Relaxed point defects in MgZnP4 (P41)

Each is one defect in a periodic cell, named by the atoms that it adds and removes. Nearby atoms may have rearranged, and its site needn't be the most stable one. Unless it was free, the lattice is the bulk crystal's, which may come from another functional.

P in place of one Mg atom (Mg15P65Zn16, charge +3), relaxed in r2SCAN:
96
Lattice="10.3766 0 0 0 10.3766 0 0 0 18.999" pbc="T T T"
Mg 9.721 4.471 0.872
Mg 4.457 9.705 0.889
Mg 9.643 9.608 0.961
P 6.236 1.152 1.067
P 4.447 4.47 1.076
P 1.208 6.227 1.113
P 6.141 6.179 1.144
P 1.061 1.041 1.22
P 7.692 0.186 2.348
P 7.757 5.284 2.294
P 2.603 0.101 2.411
P 0.164 2.647 2.434
P 5.298 2.783 2.374
P 2.713 5.261 2.422
P 0.268 7.728 2.434
P 5.292 7.836 2.413
P 1.782 3.578 3.533
P 6.905 8.79 3.503
P 6.874 3.719 3.556
P 1.774 8.776 3.59
Zn 8.652 7.076 3.743
Zn 3.415 1.857 3.833
Zn 8.588 1.929 3.79
Zn 3.512 7.149 3.881
Mg 0.721 4.53 5.692
Mg 5.923 9.648 5.703
Mg 0.692 9.699 5.688
Mg 5.89 4.521 5.762
P 4.144 1.093 5.924
P 9.273 1.124 5.899
P 9.269 6.295 5.901
P 4.11 6.292 5.967
P 5.063 2.619 7.143
P 10.252 2.634 7.104
P 10.225 7.821 7.106
P 2.552 0.184 7.158
P 7.744 0.194 7.18
P 2.537 5.387 7.2
P 7.748 5.38 7.205
P 5.057 7.815 7.167
P 1.552 1.75 8.279
P 6.754 1.758 8.312
P 6.751 6.947 8.328
P 1.526 6.962 8.297
Zn 3.259 3.462 8.52
Zn 8.482 3.464 8.537
Zn 3.254 8.66 8.537
Zn 8.464 8.66 8.524
Mg 0.698 0.733 10.434
Mg 5.876 0.701 10.421
Mg 0.675 5.903 10.42
Mg 5.87 5.899 10.44
P 4.071 4.099 10.663
P 9.269 4.095 10.701
P 4.065 9.295 10.688
P 9.28 9.298 10.673
P 4.996 2.549 11.923
P 2.559 5.068 11.871
P 7.754 5.076 11.9
P 4.984 7.739 11.95
P 10.182 7.74 11.941
P 2.566 10.268 11.909
P 7.76 10.256 11.879
P 10.181 2.554 11.983
P 3.441 1.578 13.074
P 8.597 1.558 13.086
P 3.401 6.754 13.058
P 8.62 6.758 13.082
Zn 6.893 3.264 13.225
Zn 6.907 8.475 13.246
Zn 1.746 3.287 13.263
Zn 1.704 8.471 13.26
Mg 4.506 5.899 15.114
Mg 9.769 5.875 15.134
Mg 4.489 0.733 15.182
Mg 9.691 0.691 15.164
P 6.279 4.084 15.412
P 6.307 9.317 15.42
P 1.229 4.065 15.5
P 1.078 9.251 15.453
P 7.884 4.982 16.613
P 5.304 7.795 16.57
P 0.182 2.569 16.654
P 5.385 2.636 16.737
P 0.153 7.73 16.684
P 2.647 10.205 16.676
P 7.875 10.158 16.719
P 2.751 5.039 16.772
P 8.856 3.434 17.79
P 3.662 8.651 17.794
P 3.683 3.389 17.891
Zn 7.041 6.833 17.883
P 8.791 8.553 17.857
Zn 7.217 1.705 17.983
Zn 1.992 6.965 18.006
Zn 1.841 1.618 18.07

P in place of one Mg atom (Mg15P65Zn16, charge -1), loosely relaxed in r2SCAN:
96
Lattice="10.3766 0 0 0 10.3766 0 0 0 18.999" pbc="T T T"
P 4.392 5.447 0.668
Mg 9.672 4.512 0.926
Mg 9.721 9.631 0.926
Mg 4.519 9.693 0.904
P 1.154 6.28 1.147
P 1.091 1.102 1.165
P 6.345 1.078 1.219
P 6.176 6.438 1.336
P 2.633 0.162 2.344
P 5.388 2.685 2.336
P 2.876 5.512 2.268
P 7.926 0.187 2.407
P 0.295 2.726 2.432
P 7.779 5.355 2.402
P 0.262 7.802 2.451
P 5.468 8.056 2.61
P 1.969 3.701 3.429
P 6.928 3.63 3.529
P 1.795 8.866 3.559
Zn 3.591 1.928 3.692
P 7.125 8.943 3.687
Zn 8.714 1.997 3.751
Zn 8.707 7.114 3.769
Zn 3.549 7.249 3.808
Mg 0.808 4.488 5.562
Mg 5.907 4.486 5.647
Mg 0.713 9.701 5.667
Mg 5.934 9.73 5.735
P 4.11 1.123 5.912
P 9.305 1.137 5.918
P 4.125 6.314 5.925
P 9.332 6.266 5.905
P 5.071 2.624 7.139
P 10.295 2.654 7.098
P 10.271 7.793 7.111
P 2.557 0.189 7.184
P 7.777 0.217 7.223
P 2.566 5.376 7.176
P 7.757 5.364 7.165
P 5.082 7.816 7.151
P 1.562 1.756 8.313
P 6.765 1.777 8.336
P 1.564 6.931 8.313
P 6.776 6.933 8.309
Zn 3.282 3.465 8.513
Zn 8.498 3.477 8.499
Zn 8.499 8.646 8.501
Zn 3.269 8.654 8.519
Mg 0.689 0.677 10.42
Mg 5.871 0.684 10.425
Mg 0.689 5.857 10.419
Mg 5.886 5.867 10.42
P 4.079 4.068 10.68
P 9.258 4.064 10.685
P 9.267 9.25 10.675
P 4.069 9.253 10.687
P 10.162 2.493 11.942
P 2.561 5.027 11.889
P 7.742 5.018 11.902
P 4.983 7.687 11.949
P 10.165 7.679 11.935
P 2.554 10.212 11.902
P 7.745 10.211 11.879
P 4.982 2.505 11.953
P 3.406 1.533 13.08
P 8.588 1.521 13.072
P 3.415 6.707 13.086
P 8.595 6.715 13.075
Zn 1.684 3.245 13.275
Zn 6.876 3.245 13.317
Zn 1.687 8.407 13.271
Zn 6.888 8.434 13.279
Mg 9.608 0.615 15.189
Mg 4.447 0.657 15.207
Mg 4.407 5.81 15.242
Mg 9.601 5.819 15.205
P 1.027 4.036 15.412
P 1.014 9.172 15.415
P 6.246 9.221 15.436
P 6.203 4.013 15.476
P 0.035 2.525 16.596
P 5.266 7.716 16.648
P 2.574 10.124 16.637
P 5.256 2.494 16.697
P 2.596 4.866 16.727
P 7.756 4.963 16.72
P 0.081 7.67 16.66
P 7.791 10.129 16.723
P 8.786 3.403 17.831
P 3.584 8.603 17.814
Zn 1.83 1.636 17.934
P 3.517 3.278 17.868
P 8.772 8.547 17.851
Zn 1.953 6.843 17.995
Zn 7.068 1.686 18.053
Zn 6.999 6.851 18.067

P in place of one Mg atom (Mg15P65Zn16, charge +2, atomic moments summing to 0.5 μB), relaxed in r2SCAN:
96
Lattice="10.3766 0 0 0 10.3766 0 0 0 18.999" pbc="T T T"
Mg 9.736 4.489 0.864
Mg 9.664 9.631 0.95
Mg 4.488 9.72 0.873
P 6.231 1.222 1.116
P 1.256 6.219 1.142
P 1.085 1.068 1.19
P 4.522 4.564 1.171
P 6.165 6.208 1.273
P 7.731 0.244 2.339
P 2.633 0.136 2.379
P 0.22 2.681 2.423
P 5.349 2.876 2.449
P 7.827 5.325 2.364
P 0.309 7.756 2.423
P 2.773 5.314 2.484
P 5.338 7.906 2.477
P 6.977 8.857 3.528
P 1.832 3.594 3.552
P 6.977 3.738 3.615
P 1.799 8.827 3.576
Zn 3.466 1.876 3.814
Zn 8.663 1.955 3.78
Zn 8.713 7.128 3.759
Zn 3.526 7.201 3.898
Mg 0.745 4.533 5.682
Mg 0.717 9.705 5.682
Mg 5.949 9.667 5.708
Mg 5.912 4.54 5.767
P 4.159 1.099 5.922
P 9.3 1.126 5.901
P 9.301 6.31 5.912
P 4.128 6.316 5.974
P 5.077 2.627 7.14
P 10.275 2.638 7.101
P 10.262 7.828 7.116
P 2.572 0.188 7.161
P 7.77 0.201 7.189
P 2.558 5.392 7.203
P 7.773 5.394 7.211
P 5.083 7.831 7.177
P 1.57 1.753 8.283
P 6.769 1.764 8.311
P 1.55 6.958 8.313
P 6.776 6.959 8.336
Zn 3.275 3.465 8.523
Zn 8.501 3.464 8.521
Zn 3.268 8.664 8.538
Zn 8.496 8.661 8.524
Mg 0.702 0.707 10.419
Mg 5.879 0.696 10.416
Mg 0.683 5.883 10.419
Mg 5.878 5.89 10.434
P 4.082 4.087 10.668
P 9.275 4.077 10.684
P 4.069 9.285 10.687
P 9.28 9.283 10.674
P 4.995 2.529 11.93
P 2.563 5.05 11.87
P 7.759 5.051 11.881
P 4.982 7.723 11.944
P 10.175 7.714 11.93
P 2.56 10.246 11.903
P 7.754 10.236 11.876
P 10.184 2.524 11.953
P 8.603 1.54 13.069
P 3.429 1.558 13.07
P 3.398 6.744 13.053
P 8.607 6.74 13.064
Zn 6.906 3.254 13.232
Zn 6.901 8.452 13.25
Zn 1.723 3.262 13.252
Zn 1.683 8.446 13.259
Mg 4.476 5.858 15.12
Mg 4.465 0.646 15.156
Mg 9.639 0.638 15.171
Mg 9.67 5.861 15.156
P 1.097 4.057 15.416
P 6.261 4.057 15.39
P 1.032 9.188 15.449
P 6.289 9.246 15.433
P 0.109 2.545 16.607
P 5.329 2.549 16.623
P 5.286 7.734 16.602
P 2.675 4.949 16.669
P 7.813 4.964 16.653
P 0.109 7.682 16.701
P 2.611 10.135 16.654
P 7.826 10.13 16.743
P 3.566 3.264 17.708
P 8.822 3.415 17.796
P 3.633 8.601 17.803
P 8.762 8.531 17.882
Zn 1.81 1.59 17.984
Zn 7.132 1.718 17.971
Zn 6.999 6.799 17.973
Zn 1.981 6.865 17.976

P in place of one Zn atom (Mg16P65Zn15, charge +1), relaxed in r2SCAN:
96
Lattice="10.3766 0 0 0 10.3766 0 0 0 18.999" pbc="T T T"
Mg 4.537 4.577 0.825
Mg 9.709 4.563 0.907
Mg 4.575 9.732 0.939
Mg 9.793 9.704 0.921
P 6.45 1.056 1.027
P 1.215 1.197 1.205
P 1.176 6.342 1.245
P 6.335 6.346 1.171
P 5.507 2.667 2.145
P 7.88 0.135 2.358
P 0.174 2.675 2.439
P 2.692 5.329 2.416
P 7.828 5.36 2.383
P 2.738 0.353 2.513
P 0.309 7.933 2.52
P 5.415 7.881 2.453
P 6.935 3.609 3.467
P 1.754 3.618 3.565
P 6.982 8.871 3.572
P 1.88 8.922 3.677
Zn 8.631 1.919 3.77
P 3.557 2.111 3.847
Zn 3.539 7.129 3.808
Zn 8.664 7.14 3.793
Mg 5.816 4.403 5.605
Mg 0.678 4.449 5.735
Mg 5.82 9.641 5.681
Mg 0.644 9.656 5.754
P 9.233 1.077 5.912
P 4.082 6.266 5.941
P 9.259 6.251 5.912
P 3.871 0.952 6
P 4.907 2.542 7.077
P 10.166 2.584 7.147
P 7.653 5.332 7.131
P 10.205 7.745 7.147
P 7.667 0.15 7.164
P 2.522 5.336 7.19
P 5.005 7.781 7.168
P 2.394 0.104 7.371
P 6.634 1.721 8.25
P 1.508 6.874 8.326
P 6.714 6.902 8.299
P 1.458 1.768 8.38
Zn 3.218 3.441 8.541
Zn 8.365 3.45 8.497
Zn 8.421 8.619 8.519
Zn 3.216 8.554 8.61
Mg 5.851 0.686 10.414
Mg 0.649 5.847 10.446
Mg 5.858 5.87 10.426
Mg 0.649 0.68 10.482
P 4.071 4.066 10.672
P 9.22 4.058 10.656
P 4.073 9.25 10.696
P 9.242 9.257 10.67
P 4.983 2.516 11.947
P 2.558 5.038 11.875
P 7.734 5.045 11.882
P 10.169 7.711 11.942
P 2.56 10.228 11.894
P 7.733 10.233 11.879
P 10.151 2.534 11.953
P 4.986 7.697 11.958
P 3.409 1.54 13.075
P 8.587 1.54 13.071
P 3.408 6.717 13.071
P 8.597 6.729 13.063
Zn 1.711 3.264 13.256
Zn 6.893 3.266 13.266
Zn 1.716 8.442 13.265
Zn 6.892 8.443 13.264
Mg 9.728 0.696 15.14
Mg 4.506 0.696 15.173
Mg 4.501 5.917 15.186
Mg 9.689 5.897 15.165
P 1.108 4.098 15.408
P 6.304 4.121 15.411
P 1.131 9.263 15.431
P 6.295 9.26 15.425
P 0.155 2.587 16.621
P 5.354 2.594 16.602
P 0.159 7.762 16.644
P 7.892 10.184 16.627
P 2.656 5.021 16.675
P 7.856 5.038 16.685
P 5.338 7.782 16.677
P 2.667 10.203 16.703
P 3.664 3.454 17.78
P 8.861 3.469 17.805
P 8.871 8.657 17.821
Zn 7.192 1.725 17.89
P 3.644 8.651 17.861
Zn 1.957 1.763 17.976
Zn 1.939 6.918 18.022
Zn 7.151 6.954 18.017

P in place of one Zn atom (Mg16P65Zn15, charge +3), relaxed in r2SCAN:
96
Lattice="10.3766 0 0 0 10.3766 0 0 0 18.999" pbc="T T T"
Mg 4.473 4.58 0.789
Mg 9.702 4.472 0.945
Mg 4.562 9.619 0.865
Mg 9.756 9.691 0.9
P 6.301 1.063 1.177
P 1.195 1.186 1.178
P 1.156 6.271 1.229
P 6.313 6.277 1.173
P 5.377 2.672 2.329
P 7.845 0.148 2.377
P 2.687 0.209 2.41
P 2.696 5.317 2.421
P 7.781 5.264 2.397
P 5.415 7.835 2.442
P 0.235 2.606 2.534
P 0.282 7.877 2.473
P 7.016 8.807 3.53
P 1.861 3.572 3.595
P 6.914 3.582 3.605
P 1.842 8.848 3.644
P 3.527 1.924 3.713
Zn 8.627 1.879 3.833
Zn 3.542 7.119 3.805
Zn 8.687 7.075 3.773
Mg 5.881 4.561 5.684
Mg 5.973 9.606 5.655
Mg 0.629 9.664 5.692
Mg 0.744 4.48 5.789
P 4.086 1.048 5.901
P 4.091 6.327 5.947
P 9.301 6.274 5.913
P 9.264 1.103 5.95
P 2.479 0.233 7.136
P 4.974 2.659 7.06
P 10.216 7.803 7.138
P 7.705 0.188 7.193
P 10.198 2.617 7.171
P 2.557 5.413 7.228
P 7.723 5.378 7.176
P 5.049 7.836 7.153
P 6.653 1.757 8.249
P 1.546 1.784 8.307
P 6.738 6.945 8.307
P 1.525 6.969 8.327
Zn 8.392 3.473 8.54
Zn 3.254 3.492 8.557
Zn 3.261 8.628 8.567
Zn 8.442 8.647 8.554
Mg 0.676 0.705 10.446
Mg 5.858 0.729 10.429
Mg 0.661 5.899 10.45
Mg 5.867 5.904 10.439
P 4.082 4.097 10.684
P 9.234 4.096 10.669
P 4.061 9.319 10.68
P 9.261 9.286 10.679
P 10.167 2.55 11.931
P 2.556 5.065 11.877
P 7.734 5.067 11.891
P 4.976 7.748 11.929
P 2.546 10.26 11.901
P 7.74 10.263 11.872
P 4.987 2.546 11.957
P 10.167 7.735 11.953
P 3.408 1.567 13.074
P 8.604 1.56 13.06
P 3.414 6.754 13.052
P 8.587 6.758 13.067
Zn 1.704 3.277 13.251
Zn 6.904 3.274 13.269
Zn 1.706 8.458 13.268
Zn 6.887 8.479 13.255
Mg 4.49 5.88 15.147
Mg 4.477 0.674 15.16
Mg 9.666 0.677 15.155
Mg 9.65 5.876 15.163
P 1.067 4.072 15.409
P 6.298 4.086 15.431
P 1.082 9.249 15.435
P 6.268 9.248 15.449
P 0.119 2.559 16.626
P 5.322 2.566 16.609
P 2.635 4.989 16.649
P 0.118 7.741 16.646
P 7.839 4.998 16.717
P 5.311 7.738 16.659
P 2.637 10.169 16.693
P 7.832 10.167 16.694
P 3.633 3.422 17.773
P 8.835 3.422 17.84
P 3.598 8.588 17.826
P 8.833 8.617 17.841
Zn 1.936 1.731 17.93
Zn 7.12 1.724 17.937
Zn 1.901 6.858 17.981
Zn 7.119 6.91 18.007

P in place of one Zn atom (Mg16P65Zn15, charge -1), loosely relaxed in r2SCAN:
96
Lattice="10.3766 0 0 0 10.3766 0 0 0 18.999" pbc="T T T"
Mg 9.567 4.526 0.845
P 0.815 1.081 0.925
Mg 9.549 9.529 0.938
Mg 4.521 4.318 1.033
Mg 4.465 9.755 0.97
P 6.328 1.094 1.196
P 1.112 6.145 1.176
P 6.232 6.246 1.169
P 2.336 0.146 2.2
P 10.301 2.573 2.238
P 7.773 0.043 2.444
P 2.572 5.124 2.415
P 7.765 5.335 2.398
P 0.14 7.703 2.399
P 5.292 7.823 2.412
P 5.383 2.523 2.576
P 1.541 3.314 3.466
P 1.704 8.724 3.457
P 6.941 3.617 3.579
P 6.84 8.775 3.61
Zn 3.426 7.018 3.746
Zn 8.589 1.869 3.799
Zn 8.598 7.097 3.785
P 2.494 1.442 3.939
Mg 0.794 4.478 5.644
Mg 0.971 9.979 5.555
Mg 5.849 9.886 5.687
Mg 5.974 4.447 5.76
P 9.361 1.163 5.941
P 4.188 6.314 5.904
P 9.398 6.342 5.886
P 4.204 1.413 6.1
P -0.001 7.927 7.012
P 5.126 7.863 7.102
P 7.792 0.255 7.198
P 10.345 2.663 7.153
P 2.626 5.389 7.158
P 7.863 5.419 7.184
P 2.72 0.287 7.291
P 5.264 2.713 7.438
P 1.604 6.979 8.245
P 6.838 6.999 8.272
P 1.619 1.81 8.388
Zn 8.567 8.718 8.43
P 6.986 1.802 8.499
Zn 3.326 8.671 8.505
Zn 3.329 3.531 8.581
Zn 8.627 3.535 8.553
Mg 0.714 0.722 10.438
Mg 0.77 5.946 10.387
Mg 5.952 5.937 10.383
Mg 5.916 0.704 10.453
P 9.362 4.147 10.717
P 4.122 4.167 10.715
P 4.113 9.281 10.686
P 9.294 9.296 10.661
P 5.018 2.564 11.934
P 2.603 5.11 11.914
P 7.805 5.082 11.885
P 10.218 7.746 11.926
P 7.788 10.236 11.906
P 2.605 10.265 11.893
P 10.219 2.551 11.968
P 5.03 7.728 11.952
P 3.448 1.592 13.069
P 8.626 1.576 13.067
P 3.448 6.792 13.1
P 8.653 6.772 13.066
Zn 1.743 3.308 13.263
Zn 6.913 3.288 13.251
Zn 1.726 8.488 13.268
Zn 6.925 8.454 13.278
Mg 4.472 0.687 15.175
Mg 9.648 0.666 15.166
Mg 4.463 5.884 15.201
Mg 9.667 5.891 15.174
P 1.105 4.122 15.399
P 6.231 4.06 15.4
P 1.062 9.238 15.431
P 6.256 9.254 15.422
P 0.109 2.594 16.545
P 5.313 2.546 16.649
P 7.793 4.996 16.629
P 2.645 4.996 16.718
P 0.129 7.728 16.668
P 5.289 7.762 16.653
P 2.623 10.179 16.668
P 7.818 10.161 16.686
P 8.801 3.433 17.74
P 3.615 3.403 17.834
P 3.618 8.649 17.843
P 8.763 8.558 17.793
Zn 1.865 1.73 17.912
Zn 7.117 1.696 18.031
Zn 7.051 6.852 18.014
Zn 1.928 6.896 18.057

P in place of one Zn atom (Mg16P65Zn15, charge +2, atomic moments summing to 0.5 μB), loosely relaxed in r2SCAN:
96
Lattice="10.3766 0 0 0 10.3766 0 0 0 18.999" pbc="T T T"
Mg 4.511 4.592 0.803
Mg 9.723 4.52 0.916
Mg 4.568 9.695 0.918
Mg 9.784 9.69 0.908
P 6.409 1.06 1.1
P 1.207 1.189 1.195
P 1.189 6.293 1.242
P 6.331 6.327 1.171
P 5.524 2.707 2.195
P 7.89 0.141 2.377
P 2.703 5.302 2.435
P 7.835 5.343 2.375
P 2.694 0.271 2.487
P 0.208 2.644 2.486
P 0.305 7.894 2.489
P 5.42 7.867 2.452
P 6.972 3.624 3.522
P 1.792 3.584 3.611
P 7.008 8.844 3.555
P 1.855 8.87 3.671
Zn 8.649 1.911 3.8
P 3.489 1.983 3.817
Zn 3.543 7.118 3.809
Zn 8.693 7.117 3.779
Mg 5.854 4.484 5.625
Mg 5.883 9.621 5.657
Mg 0.617 9.651 5.723
Mg 0.688 4.466 5.776
P 3.95 0.994 5.937
P 9.237 1.089 5.932
P 4.082 6.288 5.945
P 9.264 6.262 5.915
P 4.931 2.602 7.045
P 10.197 7.768 7.148
P 7.668 0.169 7.172
P 10.166 2.596 7.166
P 2.531 5.371 7.21
P 7.671 5.357 7.156
P 5.026 7.803 7.154
P 2.417 0.165 7.259
P 6.622 1.739 8.243
P 1.51 6.921 8.328
P 6.719 6.929 8.309
P 1.49 1.776 8.351
Zn 3.234 3.462 8.542
Zn 8.366 3.464 8.521
Zn 8.424 8.641 8.542
Zn 3.241 8.589 8.575
Mg 5.846 0.704 10.422
Mg 0.646 5.868 10.447
Mg 5.856 5.883 10.433
Mg 0.653 0.69 10.469
P 4.073 4.074 10.674
P 9.218 4.073 10.664
P 4.059 9.28 10.683
P 9.247 9.268 10.679
P 10.15 2.539 11.944
P 2.553 5.046 11.871
P 7.727 5.053 11.888
P 4.971 7.719 11.939
P 2.548 10.241 11.894
P 7.729 10.242 11.876
P 4.98 2.527 11.953
P 10.163 7.718 11.95
P 3.404 1.548 13.074
P 8.589 1.544 13.068
P 3.404 6.73 13.059
P 8.588 6.737 13.068
Zn 1.704 3.268 13.252
Zn 6.896 3.268 13.269
Zn 1.708 8.449 13.265
Zn 6.882 8.451 13.257
Mg 9.707 0.69 15.147
Mg 4.499 0.688 15.163
Mg 4.498 5.906 15.167
Mg 9.679 5.89 15.165
P 1.097 4.088 15.41
P 6.304 4.108 15.419
P 1.114 9.258 15.434
P 6.289 9.258 15.432
P 0.147 2.575 16.625
P 5.34 2.585 16.603
P 0.142 7.757 16.646
P 2.649 5.016 16.667
P 7.858 5.014 16.697
P 5.332 7.767 16.667
P 2.662 10.189 16.696
P 7.87 10.18 16.656
P 3.653 3.444 17.776
P 8.853 3.441 17.822
P 3.637 8.632 17.849
P 8.851 8.637 17.829
Zn 7.154 1.724 17.91
Zn 1.956 1.745 17.956
Zn 1.93 6.906 18.006
Zn 7.14 6.925 18.003
